Relaxed structures from a DFT study of N on O's site in amorphous In-Zn oxide (In:Zn = 1:2)

They can include metastable forms and reference structures, such as a clean host or a free molecule. Learned potentials proposed many of the starting structures, and made any amorphous part.

A periodic cell (In24O84Zn48), relaxed in r2SCAN:
156
Lattice="12.443 0 0 0 12.443 0 0 0 12.443" pbc="T T T"
O 8.87 6.017 0.052
In 1.528 10.959 0.051
O 1.536 6.513 0.173
O 11.449 11.502 0.231
O 8.891 9.63 0.286
O 3.731 10.797 0.278
Zn 7.75 1.818 0.439
In 3.74 6.116 0.506
In 11.023 9.493 0.727
In 4.208 0.393 0.77
O 4.229 8.181 0.957
O 4.782 2.368 1.13
O 2 0.262 1.201
Zn 0.665 1.654 1.169
O 11.089 1.931 1.206
Zn 6.175 7.658 1.222
O 8.458 0.1 1.356
O 11.312 7.52 1.438
O 5.813 5.705 1.474
O 6.486 10.51 1.519
O 0.716 9.757 1.636
O 0.732 3.737 1.695
Zn 3.194 3.314 1.762
In 7.912 5.159 1.85
In 1.073 7.675 1.853
In 10.469 0.014 2.01
O 7.606 3.008 2.038
In 4.458 9.979 2.132
Zn 11.28 3.529 2.32
O 7.788 7.626 2.347
In 8.286 9.623 2.36
O 3.291 5.258 2.456
O 9.856 4.859 2.704
O 10.31 10.251 2.673
Zn 6.948 12.032 2.672
Zn 5.756 2.604 2.786
O 4.174 11.96 2.887
Zn 10.718 6.571 2.997
O 12.327 0.111 3.088
Zn 1.488 4.804 3.143
O 2.645 2.192 3.228
Zn 2.278 0.277 3.253
O 0.202 6.266 3.292
Zn 0.536 10.706 3.414
In 5.103 5.544 3.528
O 2.382 8.045 3.471
Zn 8.25 1.889 3.632
O 5.236 8.958 3.735
O 6.423 1.032 3.752
O 9.767 0.693 4.044
O 7.221 5.407 3.969
O 7.773 10.772 4.071
O 11.383 3.224 4.295
Zn 8.007 7.144 4.295
O 5.062 3.602 4.386
Zn 9.558 4.159 4.547
O 9.977 7.519 4.506
Zn 10.563 9.405 4.47
Zn 4.855 0.232 4.684
In 11.774 1.197 4.797
O 0.033 9.366 4.75
In 0.868 7.406 4.883
O 1.707 11.652 4.869
In 3.82 8.251 5.036
In 3.04 2.956 5.11
O 1.881 4.864 5.08
Zn 6.37 9.802 5.123
O 8.208 2.971 5.235
Zn 8.985 11.793 5.259
O 4.696 6.347 5.469
Zn 6.612 4.068 5.642
O 1.005 2.225 5.717
O 7.392 8.234 5.738
In 12.386 4.261 5.92
O 5.488 11.341 5.947
O 3.741 1.151 6.032
O 10.023 10.338 6.084
O 10.255 4.897 6.174
Zn 1.294 10.075 6.194
Zn 10.529 6.814 6.297
O 2.14 8.304 6.295
Zn 3.245 5.518 6.528
O 0.02 6.405 6.518
In 1.733 0.514 6.725
Zn 6.292 7.04 6.818
O 4.827 8.855 6.777
O 11.845 0.365 6.887
Zn 8.023 1.972 6.894
Zn 8.639 9.172 6.914
O 8.458 0.116 7.015
O 3.227 3.686 7.156
O 7.249 5.275 7.167
Zn 6.681 11.977 7.335
O 6.255 2.713 7.385
Zn 11.428 10.895 7.354
In 4.283 10.713 7.634
O 2.25 11.13 7.602
Zn 9.11 4.454 7.665
O 9.701 7.746 7.717
O 12.222 3.571 7.944
Zn 1.166 7.473 7.878
In 4.361 2.013 8.008
Zn 11.19 1.855 8.094
O 0.216 9.425 8.096
O 7.483 10.258 8.081
O 9.286 2.574 8.25
O 2.954 6.466 8.188
Zn 1.697 3.322 8.404
Zn 4.234 7.871 8.428
O 5.196 0.056 8.549
O 2.285 1.491 8.611
Zn 6.334 4.179 8.687
O 6.197 7.5 8.799
Zn 8.8 11.457 8.81
Zn 8.322 6.695 8.959
O 10.578 10.716 9.14
O 9.787 5.289 9.34
O 3.764 9.545 9.345
In 11.859 5.058 9.446
O 0.054 7.042 9.43
In 10.835 8.552 9.354
Zn 1.661 10.206 9.383
O 4.61 3.618 9.643
Zn 6.957 9.183 9.639
Zn 3.327 5.245 9.72
O 1.491 4.545 9.934
O 11.068 1.493 10.035
Zn 9.027 1.722 10
O 7.204 5.18 10.063
O 8.739 8.283 10.067
Zn 1.833 1.1 10.515
Zn 5.306 12.352 10.491
Zn 5.961 6.492 10.59
O 0.944 11.745 10.556
O 8.812 12.275 10.571
In 11.225 11.987 10.68
O 6.049 10.514 10.795
O 4.062 6.655 10.913
Zn 8.807 4.651 11.021
Zn 0.861 7.683 11.125
O 3.732 0.989 11.163
O 1.946 9.253 11.231
Zn 4.336 2.847 11.431
O 11.371 8.302 11.417
In 4.29 9.139 11.392
O 8.938 2.803 11.611
O 11.501 4.729 11.583
O 0.739 2.239 11.7
Zn 11.068 2.598 11.759
O 6.405 7.983 11.756
Zn 8.38 7.886 11.916
O 6.301 0.583 12.131
In 1.119 4.316 12.063
In 7.577 11.288 12.127
O 3.194 4.138 12.35
Zn 10.829 6.432 12.337

A periodic cell (In24NO83Zn48, charge +1), relaxed in r2SCAN:
156
Lattice="12.443 0 0 0 12.443 0 0 0 12.443" pbc="T T T"
O 8.853 6.026 0.047
In 1.523 10.96 0.102
O 1.525 6.515 0.173
O 8.898 9.634 0.269
O 3.718 10.822 0.255
O 11.507 11.479 0.268
Zn 7.77 1.792 0.452
In 3.74 6.16 0.526
In 4.256 0.418 0.714
In 11.025 9.479 0.741
O 4.219 8.216 0.989
O 1.985 0.319 1.139
Zn 0.712 1.74 1.101
O 4.815 2.412 1.076
Zn 6.161 7.694 1.249
O 8.508 0.089 1.346
O 11.149 1.865 1.257
O 11.296 7.514 1.444
O 5.802 5.733 1.492
O 6.498 10.524 1.503
O 0.694 3.75 1.64
Zn 3.25 3.354 1.722
O 0.759 9.722 1.671
In 7.898 5.177 1.848
In 1.046 7.632 1.874
O 7.622 3.023 2.025
In 4.469 10.041 2.121
In 10.548 12.398 2.06
Zn 11.261 3.532 2.308
In 8.296 9.627 2.348
O 3.276 5.262 2.449
O 7.79 7.632 2.359
O 9.842 4.86 2.689
O 10.326 10.241 2.677
Zn 6.994 12.053 2.658
Zn 5.775 2.64 2.759
O 4.192 12.062 2.774
Zn 10.691 6.576 3.013
Zn 1.478 4.731 3.119
Zn 2.252 0.344 3.154
O 2.601 2.266 3.184
O 0.163 6.186 3.26
O 0.076 12.379 3.354
In 5.09 5.587 3.534
O 2.347 7.958 3.495
Zn 0.78 10.506 3.527
Zn 8.261 1.897 3.618
O 6.434 1.06 3.709
O 5.212 8.972 3.703
O 9.787 0.671 4.018
O 7.22 5.413 3.986
O 7.786 10.772 4.052
O 11.358 3.226 4.284
Zn 7.992 7.16 4.312
O 5.055 3.633 4.364
Zn 9.533 4.177 4.532
O 9.964 7.52 4.527
Zn 10.602 9.4 4.47
Zn 4.824 0.282 4.609
O 2.442 11.224 4.664
In 11.713 1.219 4.814
O 0.055 9.192 4.766
In 0.919 7.175 4.9
In 3.753 8.322 5.006
In 3.047 2.991 5.078
O 1.858 4.897 5.074
Zn 6.349 9.811 5.089
O 8.212 2.959 5.235
Zn 8.954 11.79 5.263
O 4.7 6.413 5.46
Zn 6.637 4.103 5.624
O 0.991 2.243 5.659
O 7.38 8.264 5.747
O 5.524 11.412 5.841
In 12.359 4.215 5.938
O 3.722 1.207 5.996
O 10.066 10.372 6.076
N 2.151 11.184 6.129
O 10.23 4.873 6.177
Zn 10.517 6.789 6.302
O 2.119 8.069 6.372
Zn 0.984 9.682 6.439
Zn 3.353 5.511 6.54
O 12.433 6.307 6.585
O 4.769 8.973 6.694
In 1.623 0.661 6.832
Zn 6.255 7.092 6.824
O 11.781 0.475 6.931
Zn 7.981 1.96 6.894
Zn 8.664 9.193 6.885
O 8.41 0.109 7.013
O 3.182 3.69 7.154
O 7.265 5.346 7.187
O 6.247 2.789 7.349
In 4.024 10.871 7.284
Zn 6.625 11.901 7.341
Zn 11.34 11.047 7.417
Zn 9.083 4.442 7.663
O 9.733 7.779 7.709
Zn 1.288 7.127 7.928
In 4.377 2.042 7.959
O 12.229 3.562 7.984
O 7.503 10.253 8.069
Zn 11.115 1.92 8.162
O 3.117 6.436 8.234
O 0.24 9.687 8.208
O 9.213 2.577 8.289
Zn 4.15 8.076 8.36
O 5.089 0.05 8.458
Zn 1.715 3.368 8.469
O 2.265 1.488 8.64
Zn 6.327 4.23 8.677
O 6.059 7.579 8.781
Zn 8.751 11.495 8.826
Zn 8.326 6.69 8.92
O 3.506 9.812 9.106
O 10.514 10.726 9.188
O 9.772 5.291 9.334
In 11.832 5.092 9.444
O 0.055 7.101 9.399
In 10.791 8.577 9.378
Zn 1.609 10.139 9.549
O 4.62 3.627 9.634
Zn 6.927 9.193 9.598
Zn 3.4 5.266 9.786
O 1.499 4.654 9.913
Zn 8.979 1.723 10.043
O 8.698 8.266 10.047
O 11.02 1.478 10.079
O 7.185 5.247 10.051
Zn 5.216 12.299 10.408
Zn 1.831 1.093 10.565
Zn 5.941 6.57 10.562
O 0.935 11.74 10.589
O 8.767 12.276 10.594
In 11.197 11.98 10.725
O 5.951 10.483 10.754
O 4.043 6.765 10.945
Zn 8.771 4.666 11.018
O 3.734 1.014 11.129
Zn 0.849 7.669 11.14
O 1.992 9.211 11.293
Zn 4.383 2.865 11.429
O 11.381 8.316 11.413
In 4.261 9.137 11.399
O 0.722 2.301 11.637
O 8.947 2.828 11.641
O 11.495 4.747 11.572
Zn 11.053 2.609 11.781
O 6.398 8.012 11.782
Zn 8.36 7.891 11.909
In 1.127 4.365 12.036
O 6.288 0.567 12.089
In 7.538 11.274 12.117
O 3.213 4.189 12.299
Zn 10.805 6.414 12.363

A periodic cell (In24NO83Zn48, charge +1), relaxed in HSE06:
156
Lattice="12.443 0 0 0 12.443 0 0 0 12.443" pbc="T T T"
O 8.856 6.02 0.069
In 1.56 10.943 0.098
O 1.525 6.528 0.185
O 8.891 9.634 0.265
O 3.732 10.809 0.274
O 11.459 11.479 0.271
Zn 7.782 1.786 0.456
In 3.735 6.157 0.546
In 4.27 0.411 0.706
In 11.014 9.485 0.736
O 4.22 8.207 1.022
O 1.989 0.296 1.15
Zn 0.706 1.72 1.101
O 4.803 2.401 1.072
O 8.509 0.086 1.346
O 11.147 1.867 1.262
Zn 6.16 7.677 1.284
O 11.296 7.529 1.442
O 5.813 5.722 1.519
O 6.511 10.515 1.496
O 0.712 3.748 1.646
O 0.755 9.723 1.639
Zn 3.248 3.353 1.724
In 7.904 5.17 1.868
In 1.034 7.643 1.87
O 7.626 3.03 2.022
In 4.496 10.054 2.128
In 10.537 12.403 2.065
Zn 11.279 3.527 2.324
In 8.299 9.631 2.338
O 7.802 7.645 2.372
O 3.292 5.259 2.455
Zn 5.781 2.63 2.745
O 9.845 4.86 2.701
O 10.317 10.237 2.671
Zn 7.007 12.045 2.659
O 4.241 12.07 2.758
Zn 10.689 6.581 3.008
Zn 1.487 4.757 3.12
Zn 2.299 0.354 3.152
O 2.614 2.268 3.196
O 0.166 6.202 3.256
O 0.02 12.397 3.331
In 5.101 5.555 3.542
O 2.33 7.951 3.486
Zn 0.733 10.538 3.495
Zn 8.262 1.91 3.63
O 6.456 1.065 3.701
O 5.199 8.966 3.694
O 9.78 0.674 4.025
O 7.222 5.416 3.995
O 7.783 10.755 4.045
O 11.365 3.222 4.3
Zn 7.998 7.166 4.317
O 5.058 3.619 4.363
O 9.974 7.516 4.535
Zn 10.595 9.402 4.476
Zn 4.86 0.311 4.612
Zn 9.55 4.18 4.551
O 2.397 11.275 4.615
In 11.707 1.218 4.813
O 0.054 9.218 4.752
In 0.893 7.212 4.886
In 3.754 8.273 4.976
In 3.043 2.995 5.081
O 1.855 4.879 5.077
Zn 6.335 9.793 5.085
O 8.224 2.967 5.249
Zn 8.941 11.788 5.265
O 4.695 6.388 5.453
Zn 6.647 4.1 5.637
O 0.984 2.239 5.656
O 7.38 8.257 5.759
O 5.534 11.419 5.832
In 12.37 4.216 5.942
O 3.729 1.221 5.992
O 10.056 10.374 6.08
N 2.15 11.232 6.059
O 10.254 4.87 6.192
Zn 10.524 6.786 6.311
O 2.121 8.066 6.342
Zn 1.029 9.703 6.415
Zn 3.323 5.519 6.546
O 0.001 6.314 6.556
O 4.755 8.982 6.637
In 1.621 0.674 6.821
Zn 6.252 7.093 6.836
O 11.785 0.477 6.923
Zn 7.979 1.957 6.906
Zn 8.669 9.182 6.893
O 8.385 0.102 7.02
O 3.181 3.686 7.153
O 7.29 5.359 7.221
In 4.002 10.888 7.204
O 6.245 2.8 7.354
Zn 11.343 11.04 7.416
Zn 6.61 11.874 7.362
Zn 9.113 4.421 7.673
O 9.749 7.779 7.723
In 4.378 2.048 7.946
Zn 1.265 7.148 7.911
O 12.235 3.578 7.989
O 7.51 10.244 8.082
Zn 11.132 1.92 8.175
O 3.095 6.46 8.233
O 0.253 9.708 8.172
O 9.224 2.557 8.294
Zn 4.115 8.124 8.324
O 5.074 0.064 8.445
Zn 1.72 3.366 8.475
O 2.252 1.478 8.63
Zn 6.319 4.236 8.688
O 6 7.591 8.781
Zn 8.768 11.487 8.815
Zn 8.343 6.658 8.921
O 3.463 9.876 8.988
O 10.526 10.71 9.203
O 9.791 5.273 9.347
O 0.046 7.106 9.399
In 10.775 8.568 9.396
In 11.846 5.097 9.461
Zn 1.613 10.168 9.53
O 4.604 3.632 9.628
Zn 6.913 9.177 9.588
Zn 3.386 5.294 9.79
O 1.496 4.65 9.927
O 8.685 8.237 10.048
O 11.027 1.448 10.09
Zn 8.99 1.706 10.053
O 7.183 5.25 10.062
Zn 5.183 12.266 10.391
Zn 1.823 1.081 10.564
Zn 5.94 6.583 10.557
O 0.926 11.726 10.624
O 8.751 12.258 10.589
In 11.191 11.961 10.737
O 5.92 10.451 10.761
Zn 8.765 4.666 11.032
O 4.045 6.763 10.978
O 3.727 1.001 11.137
Zn 0.867 7.688 11.137
O 2.05 9.213 11.263
Zn 4.358 2.863 11.422
O 11.394 8.332 11.413
In 4.291 9.102 11.462
O 0.73 2.303 11.646
O 8.949 2.822 11.636
O 11.514 4.753 11.578
Zn 11.06 2.6 11.787
O 6.387 8 11.812
Zn 8.346 7.887 11.916
In 1.131 4.361 12.048
O 6.281 0.545 12.092
In 7.529 11.271 12.114
O 3.208 4.198 12.306
Zn 10.807 6.412 12.373

A periodic cell (In24O84Zn48), relaxed in HSE06:
156
Lattice="12.443 0 0 0 12.443 0 0 0 12.443" pbc="T T T"
O 8.869 6.011 0.07
In 1.547 10.948 0.053
O 1.535 6.528 0.186
O 11.416 11.497 0.23
O 8.89 9.637 0.284
O 3.738 10.802 0.275
Zn 7.762 1.816 0.442
In 3.732 6.13 0.513
In 11.014 9.496 0.724
In 4.201 0.397 0.766
O 4.238 8.193 0.945
O 4.766 2.361 1.133
O 1.996 0.249 1.199
Zn 0.666 1.651 1.159
O 11.096 1.928 1.213
Zn 6.177 7.648 1.214
O 8.468 0.099 1.358
O 11.31 7.532 1.438
O 5.818 5.707 1.488
O 6.497 10.514 1.514
O 0.711 9.758 1.619
O 0.744 3.745 1.693
Zn 3.194 3.326 1.764
In 7.911 5.151 1.866
In 1.058 7.685 1.854
In 10.469 0.015 2.013
O 7.605 3.013 2.038
In 4.484 9.992 2.115
Zn 11.296 3.523 2.333
O 7.785 7.652 2.35
In 8.288 9.634 2.348
O 3.302 5.267 2.453
O 9.854 4.856 2.712
O 10.303 10.249 2.666
Zn 6.965 12.032 2.673
Zn 5.756 2.593 2.781
O 4.187 11.963 2.869
Zn 10.714 6.572 2.993
O 12.309 0.111 3.096
Zn 1.495 4.83 3.142
O 2.647 2.199 3.233
Zn 2.298 0.286 3.251
O 0.201 6.281 3.29
Zn 0.526 10.712 3.405
In 5.105 5.53 3.529
O 2.362 8.037 3.467
Zn 8.245 1.889 3.643
O 5.201 8.98 3.734
O 6.428 1.029 3.75
O 9.77 0.692 4.048
O 7.215 5.416 3.964
O 7.774 10.761 4.065
O 11.392 3.216 4.308
Zn 8.003 7.158 4.288
O 5.059 3.602 4.382
O 9.976 7.518 4.508
Zn 10.555 9.406 4.47
Zn 9.573 4.156 4.559
Zn 4.866 0.228 4.689
O 0.024 9.379 4.744
In 11.776 1.193 4.798
In 0.85 7.431 4.871
O 1.712 11.657 4.857
In 3.809 8.241 5.023
In 3.033 2.951 5.11
O 1.873 4.838 5.081
Zn 6.355 9.798 5.113
O 8.215 2.973 5.24
Zn 8.979 11.792 5.263
O 4.683 6.348 5.451
Zn 6.616 4.059 5.643
O 1.001 2.212 5.72
O 7.381 8.235 5.741
In 12.391 4.258 5.922
O 3.737 1.155 6.028
O 5.483 11.338 5.956
O 10.015 10.335 6.087
O 10.274 4.893 6.182
Zn 1.32 10.083 6.172
Zn 10.534 6.81 6.298
O 2.133 8.305 6.271
Zn 3.233 5.517 6.522
O 0.028 6.408 6.491
In 1.739 0.518 6.718
Zn 6.295 7.032 6.816
O 4.794 8.867 6.762
O 11.849 0.361 6.878
Zn 8.022 1.969 6.902
Zn 8.638 9.159 6.918
O 8.439 0.11 7.02
O 3.23 3.681 7.146
O 7.255 5.267 7.172
O 6.251 2.702 7.393
Zn 11.42 10.89 7.358
Zn 6.673 11.951 7.352
In 4.272 10.715 7.628
O 2.253 11.142 7.59
Zn 9.131 4.439 7.67
O 9.714 7.743 7.725
O 12.23 3.584 7.946
Zn 1.15 7.474 7.863
In 4.359 2.011 7.998
Zn 11.204 1.856 8.103
O 0.223 9.43 8.099
O 7.492 10.249 8.095
O 2.946 6.472 8.181
O 9.296 2.558 8.251
Zn 1.705 3.323 8.402
Zn 4.221 7.887 8.417
O 5.181 0.051 8.55
O 2.287 1.491 8.605
Zn 6.325 4.179 8.686
O 6.176 7.496 8.788
Zn 8.811 11.449 8.81
Zn 8.335 6.677 8.969
O 10.587 10.705 9.156
O 9.803 5.273 9.346
O 3.771 9.559 9.348
O 0.045 7.042 9.43
In 10.834 8.546 9.36
Zn 1.659 10.218 9.381
In 11.869 5.061 9.455
O 4.601 3.617 9.635
Zn 6.956 9.168 9.642
Zn 3.317 5.26 9.723
O 1.489 4.545 9.939
O 11.077 1.47 10.043
Zn 9.041 1.713 10.007
O 7.207 5.183 10.06
O 8.745 8.264 10.067
Zn 1.835 1.092 10.514
Zn 5.302 12.343 10.495
Zn 5.96 6.499 10.582
O 0.94 11.741 10.58
O 8.806 12.267 10.57
In 11.225 11.974 10.688
O 6.053 10.507 10.806
O 4.063 6.649 10.927
Zn 8.801 4.653 11.029
Zn 0.86 7.694 11.128
O 3.732 0.99 11.172
O 1.957 9.258 11.229
Zn 4.32 2.854 11.427
O 11.368 8.307 11.418
In 4.292 9.148 11.39
O 8.945 2.802 11.607
O 11.519 4.735 11.584
O 0.748 2.249 11.7
Zn 11.078 2.596 11.763
O 6.41 7.981 11.752
Zn 8.378 7.89 11.918
O 6.301 0.577 12.139
In 1.125 4.316 12.067
In 7.575 11.294 12.126
Zn 10.827 6.431 12.344
O 3.193 4.157 12.35

A periodic cell (In24NO83Zn48, net moment 1 μB), relaxed in r2SCAN:
156
Lattice="12.443 0 0 0 12.443 0 0 0 12.443" pbc="T T T"
O 8.81 6.012 0.061
In 1.532 10.959 0.056
O 1.493 6.49 0.164
O 3.714 10.846 0.242
O 11.477 11.489 0.246
O 8.9 9.619 0.257
Zn 7.797 1.805 0.482
In 4.349 0.434 0.622
In 3.728 6.176 0.554
In 11.006 9.466 0.723
O 4.097 8.257 1.018
O 2.037 0.32 1.086
O 4.862 2.444 1.058
Zn 0.705 1.695 1.172
O 11.128 1.874 1.269
O 8.45 0.079 1.383
Zn 6.058 7.87 1.387
O 5.764 5.837 1.539
O 11.249 7.491 1.458
O 0.659 9.638 1.499
O 6.466 10.414 1.473
Zn 3.256 3.3 1.728
O 0.695 3.722 1.682
In 7.849 5.226 1.869
In 1.006 7.595 1.865
O 7.623 3.052 2.037
In 10.507 12.4 2.061
In 4.21 10.114 2.244
Zn 11.246 3.539 2.323
In 8.272 9.665 2.346
O 3.269 5.181 2.448
O 7.8 7.647 2.369
O 9.81 4.861 2.703
O 10.303 10.235 2.669
Zn 6.792 12.04 2.669
O 4.66 12.231 2.656
Zn 5.789 2.598 2.779
Zn 2.547 0.222 3.049
Zn 10.638 6.585 3.026
Zn 1.468 4.767 3.119
O 2.65 2.145 3.181
O 0.1 6.157 3.28
Zn 0.729 10.526 3.302
O 12.401 12.362 3.286
O 2.369 7.737 3.462
Zn 8.314 1.946 3.634
In 5.048 5.582 3.554
O 2.618 10.795 3.558
O 5.222 8.934 3.656
O 6.555 1.128 3.849
O 9.784 0.697 4.039
O 7.186 5.433 4.017
O 7.75 10.805 4.053
O 11.362 3.224 4.302
Zn 7.981 7.182 4.31
O 5.036 3.62 4.374
Zn 9.548 4.204 4.547
Zn 10.619 9.418 4.453
O 9.961 7.543 4.553
Zn 4.96 0.395 4.712
O 0.091 9.251 4.686
In 11.739 1.199 4.791
In 0.886 7.194 4.88
In 3.745 8.342 4.966
Zn 6.333 9.809 5.041
In 3.021 2.962 5.063
O 1.834 4.865 5.076
Zn 8.958 11.799 5.239
O 8.234 3.012 5.275
O 4.665 6.411 5.474
Zn 6.63 4.116 5.626
O 0.984 2.223 5.678
O 7.359 8.279 5.743
In 12.351 4.231 5.945
O 5.511 11.383 5.871
O 3.703 1.184 6.012
O 10.073 10.372 6.065
O 10.239 4.892 6.198
Zn 1.126 9.821 6.222
Zn 10.512 6.81 6.323
O 2.119 8.118 6.295
Zn 3.272 5.541 6.537
O 12.428 6.35 6.577
O 4.76 8.914 6.728
Zn 6.2 7.127 6.807
N 2.238 11.224 6.794
O 11.791 0.437 6.944
Zn 7.992 1.974 6.899
Zn 8.658 9.2 6.858
O 8.464 0.125 7.015
In 1.588 0.722 6.957
O 3.177 3.7 7.131
O 7.266 5.383 7.229
O 6.245 2.806 7.346
Zn 6.69 11.927 7.298
Zn 11.409 10.953 7.398
In 4.188 10.808 7.484
Zn 9.088 4.446 7.676
O 9.679 7.777 7.717
Zn 1.196 7.346 7.902
In 4.373 2.07 7.975
O 12.227 3.57 7.986
O 0.37 9.615 8.074
O 7.513 10.26 8.065
Zn 11.115 1.911 8.152
O 2.991 6.465 8.228
O 9.22 2.58 8.304
Zn 4.146 7.996 8.409
O 5.182 0.093 8.463
Zn 1.727 3.441 8.475
O 2.295 1.587 8.709
Zn 6.302 4.256 8.68
O 6.073 7.552 8.807
Zn 8.805 11.461 8.816
Zn 8.215 6.665 8.891
O 10.575 10.646 9.172
O 9.749 5.312 9.348
O 3.632 9.717 9.266
O 12.439 7.115 9.395
In 10.677 8.495 9.438
In 11.816 5.096 9.461
Zn 1.651 10.123 9.493
O 4.59 3.677 9.613
Zn 6.912 9.199 9.597
Zn 3.342 5.312 9.794
O 1.461 4.665 9.952
O 11.044 1.47 10.067
Zn 8.999 1.696 10.053
O 7.145 5.216 10.104
O 8.62 8.212 10.079
Zn 5.332 12.351 10.392
O 0.961 11.75 10.535
Zn 1.855 1.113 10.606
Zn 5.938 6.565 10.638
O 8.825 12.239 10.582
In 11.219 11.964 10.698
O 6.011 10.516 10.752
Zn 8.761 4.654 11.027
O 4.03 6.747 10.957
O 3.794 1.054 11.081
Zn 0.813 7.67 11.144
O 1.941 9.213 11.255
Zn 4.383 2.922 11.417
O 11.323 8.248 11.433
In 4.278 9.16 11.435
O 8.96 2.812 11.639
O 11.474 4.727 11.589
O 0.719 2.279 11.689
Zn 11.064 2.588 11.794
O 6.322 8.025 11.856
O 6.354 0.596 12.039
Zn 8.28 7.877 11.963
In 1.11 4.346 12.072
In 7.549 11.256 12.147
O 3.199 4.191 12.314
Zn 10.764 6.389 12.382

A periodic cell (In24NO83Zn48, net moment 1 μB), relaxed in HSE06:
156
Lattice="12.443 0 0 0 12.443 0 0 0 12.443" pbc="T T T"
O 8.809 6.005 0.084
In 1.554 10.948 0.055
O 1.489 6.5 0.173
O 3.721 10.845 0.242
O 11.433 11.486 0.246
O 8.894 9.622 0.257
Zn 7.811 1.804 0.484
In 4.36 0.431 0.614
In 3.724 6.186 0.561
In 10.995 9.471 0.723
O 4.097 8.261 1.017
O 2.032 0.316 1.066
O 4.846 2.436 1.054
Zn 0.698 1.694 1.158
O 11.127 1.875 1.274
O 8.453 0.08 1.386
Zn 6.055 7.871 1.396
O 11.25 7.505 1.462
O 0.651 9.641 1.472
O 6.474 10.416 1.468
O 5.772 5.84 1.556
Zn 3.253 3.309 1.726
O 0.709 3.727 1.682
In 7.85 5.218 1.885
In 0.996 7.607 1.857
O 7.619 3.057 2.037
In 10.5 12.403 2.063
In 4.202 10.123 2.243
Zn 11.263 3.535 2.339
In 8.271 9.678 2.338
O 3.283 5.192 2.446
O 7.801 7.671 2.375
O 4.663 12.23 2.638
O 9.809 4.859 2.715
O 10.293 10.238 2.664
Zn 6.79 12.033 2.667
Zn 5.786 2.587 2.769
Zn 2.563 0.234 3.019
Zn 10.639 6.586 3.024
Zn 1.479 4.792 3.116
O 2.662 2.152 3.187
O 0.105 6.173 3.273
Zn 0.723 10.542 3.276
O 12.377 12.373 3.283
O 2.351 7.747 3.45
O 2.609 10.808 3.52
Zn 8.305 1.94 3.642
In 5.058 5.56 3.554
O 5.198 8.95 3.654
O 6.55 1.125 3.842
O 9.788 0.699 4.045
O 7.186 5.439 4.017
O 7.75 10.798 4.05
O 11.37 3.22 4.316
Zn 7.984 7.192 4.306
O 5.036 3.616 4.371
Zn 10.619 9.423 4.454
Zn 9.562 4.2 4.563
O 9.967 7.544 4.557
Zn 4.978 0.399 4.734
O 0.093 9.273 4.672
In 11.74 1.199 4.791
In 0.866 7.227 4.86
In 3.749 8.307 4.95
Zn 6.325 9.806 5.033
In 3.017 2.962 5.064
O 1.831 4.845 5.074
Zn 8.958 11.797 5.243
O 8.239 3.01 5.279
O 4.66 6.396 5.461
Zn 6.636 4.107 5.629
O 0.981 2.214 5.677
O 7.355 8.279 5.745
In 12.36 4.236 5.946
O 5.515 11.378 5.884
O 3.709 1.202 6.012
O 10.072 10.37 6.072
O 10.258 4.89 6.207
Zn 1.165 9.823 6.198
Zn 10.514 6.809 6.327
O 2.124 8.108 6.264
Zn 3.248 5.546 6.533
O 12.436 6.361 6.545
O 4.739 8.913 6.71
Zn 6.201 7.125 6.804
N 2.261 11.254 6.76
O 11.804 0.435 6.94
Zn 7.996 1.973 6.908
Zn 8.661 9.188 6.862
O 8.446 0.118 7.021
In 1.59 0.733 6.953
O 3.174 3.699 7.128
O 7.279 5.38 7.247
Zn 6.685 11.903 7.324
O 6.243 2.799 7.355
Zn 11.421 10.939 7.404
In 4.183 10.803 7.472
Zn 9.114 4.433 7.685
O 9.685 7.773 7.729
Zn 1.175 7.36 7.885
In 4.369 2.072 7.964
O 12.232 3.588 7.986
O 0.417 9.646 8.047
O 7.524 10.248 8.081
Zn 11.134 1.912 8.164
O 2.972 6.478 8.223
O 9.234 2.566 8.305
Zn 4.136 8.006 8.4
O 5.166 0.091 8.461
Zn 1.73 3.442 8.481
O 2.288 1.583 8.704
Zn 6.293 4.252 8.686
O 6.055 7.545 8.802
Zn 8.827 11.448 8.81
Zn 8.207 6.638 8.894
O 10.592 10.62 9.187
O 3.641 9.732 9.257
O 9.762 5.301 9.358
O 12.42 7.124 9.39
In 11.823 5.104 9.473
In 10.645 8.474 9.462
Zn 1.662 10.135 9.498
O 4.574 3.675 9.605
Zn 6.907 9.184 9.6
Zn 3.329 5.33 9.797
O 1.455 4.669 9.959
O 11.053 1.442 10.074
Zn 9.014 1.683 10.059
O 7.138 5.207 10.114
O 8.608 8.181 10.088
Zn 5.32 12.334 10.389
Zn 1.851 1.105 10.61
Zn 5.936 6.569 10.637
O 0.953 11.742 10.563
O 8.821 12.224 10.576
In 11.214 11.945 10.706
O 6.011 10.505 10.763
Zn 8.756 4.656 11.037
O 4.03 6.745 10.972
O 3.792 1.048 11.088
Zn 0.81 7.682 11.144
O 1.959 9.213 11.25
Zn 4.362 2.924 11.412
O 11.316 8.249 11.439
In 4.287 9.16 11.447
O 8.966 2.807 11.633
O 11.488 4.737 11.592
O 0.723 2.296 11.685
Zn 11.072 2.585 11.795
O 6.314 8.022 11.862
O 6.354 0.584 12.041
Zn 8.269 7.874 11.978
In 1.113 4.353 12.078
In 7.545 11.257 12.149
O 3.195 4.208 12.315
Zn 10.761 6.391 12.393
